Relaxed structures: Al0.3125Ga0.6875As0.8125P0.1875/In0.25Al0.75P on In0.25Al0.75P(001)

Each layer is strained to the substrate's lattice, and an alloy is one quasirandom cell.

Bulk Al0.3125Ga0.6875As0.8125P0.1875, strained in its (001) plane (5 Al, 13 As, 11 Ga and 3 P atoms), relaxed in r2SCAN+rVV10:
32
Lattice="7.8758 0 0 0 7.8758 0 0 0 11.3138" pbc="T T T"
Ga 3.935 0.001 0.641
Al 3.937 3.939 0.636
Al 0 0.004 0.713
Al 0.001 3.933 0.72
As 1.988 0.01 2.113
As 5.887 0.013 2.111
As 1.993 3.927 2.111
As 5.882 3.926 2.108
Ga 1.981 5.906 3.526
Ga 5.897 5.907 3.524
Ga 2.02 1.97 3.568
Al 5.853 1.971 3.564
As 7.875 1.968 4.948
P 3.937 1.97 4.952
As 0.001 5.907 4.951
As 3.939 5.906 4.954
Ga 3.937 0.045 6.329
Ga 3.936 3.893 6.33
Ga 0.002 0.004 6.385
Ga 0.002 3.933 6.387
As 1.991 0.007 7.787
As 5.885 0.003 7.786
As 1.992 3.93 7.79
As 5.883 3.934 7.789
Ga 2.016 1.966 9.227
Ga 5.862 1.966 9.219
Ga 2.024 5.909 9.213
Al 5.853 5.909 9.218
As 0 1.97 10.605
P 3.94 1.968 10.607
As 0.001 5.905 10.601
P 3.936 5.909 10.609

A superlattice of the two layers (26 Al, 20 As, 15 Ga, 7 In and 28 P atoms), relaxed in r2SCAN:
96
Lattice="7.8758 0 0 0 7.8758 0 0 0 33.6452" pbc="T T T"
Ga 3.974 0.004 0.726
Al 7.841 0.014 0.709
Al 7.838 3.925 0.725
Al 3.973 3.936 0.759
As 1.966 0.014 2.112
As 1.962 3.924 2.124
As 5.913 0.018 2.188
As 5.912 3.922 2.204
Ga 1.963 5.909 3.537
Ga 2.004 1.967 3.584
Al 5.865 1.968 3.637
Ga 5.912 5.912 3.586
As 0.01 1.966 5
P 3.922 1.968 4.979
As 0.012 5.909 4.999
As 3.925 5.907 4.972
Ga 0.007 0.003 6.424
Ga 3.928 0.043 6.354
Ga 0.007 3.934 6.426
Ga 3.928 3.894 6.356
As 1.991 0.005 7.817
As 5.882 0 7.806
As 1.993 3.931 7.825
As 5.88 3.934 7.814
Ga 2.014 1.962 9.248
Ga 5.863 1.961 9.24
Ga 2.023 5.911 9.237
Al 5.858 5.911 9.241
As 0.002 1.966 10.631
P 3.937 1.958 10.616
As 0.005 5.907 10.627
P 3.936 5.917 10.617
Al 3.932 3.938 11.928
Ga 3.931 0 11.972
Al 0.008 0.002 12.057
Al 0.009 3.933 12.053
As 5.882 0.01 13.433
As 2.02 3.928 13.426
As 5.86 3.923 13.391
As 1.996 0.006 13.465
Ga 5.872 5.888 14.816
Ga 2.052 1.984 14.899
Al 5.833 1.985 14.856
Ga 2.013 5.888 14.869
As 7.856 2.068 16.19
As 7.855 5.807 16.203
P 3.969 1.971 16.313
As 3.97 5.907 16.327
Al 3.98 0.049 17.713
In 7.828 0.005 17.719
Al 3.974 3.891 17.711
Al 7.837 3.928 17.73
P 2.068 0.012 19.045
P 1.971 3.928 18.961
P 5.9 3.919 19.142
P 5.801 0.019 19.228
In 1.991 5.888 20.536
Al 5.885 5.893 20.507
In 1.979 1.99 20.562
Al 5.892 1.984 20.564
P 7.761 5.907 21.941
P 4.035 1.978 22.021
P 7.776 1.97 21.999
P 4.056 5.897 21.979
Al 3.981 3.956 23.308
Al 7.825 3.96 23.3
Al 3.984 7.857 23.312
Al 7.828 7.855 23.303
P 1.974 4.038 24.552
P 1.968 7.777 24.575
P 5.894 3.941 24.687
P 5.907 7.874 24.709
In 1.99 1.982 26.022
Al 5.891 1.983 26.025
Al 1.986 5.893 26.012
Al 5.893 5.894 26.025
P 7.868 5.81 27.314
P 7.766 2.066 27.409
P 3.952 5.908 27.399
P 4.053 1.967 27.493
Al 3.985 3.959 28.783
Al 7.823 3.962 28.783
Al 3.992 7.854 28.79
In 7.817 7.852 28.793
P 1.965 3.946 30.007
P 2.069 7.872 30.105
P 5.901 3.963 30.222
P 5.802 7.858 30.318
In 1.989 1.997 31.592
Al 5.885 1.99 31.596
In 1.984 5.882 31.609
Al 5.889 5.89 31.637
P 7.775 1.975 33.017
P 4.037 1.991 33.061
P 4.03 5.888 33.08
P 7.782 5.903 33.054
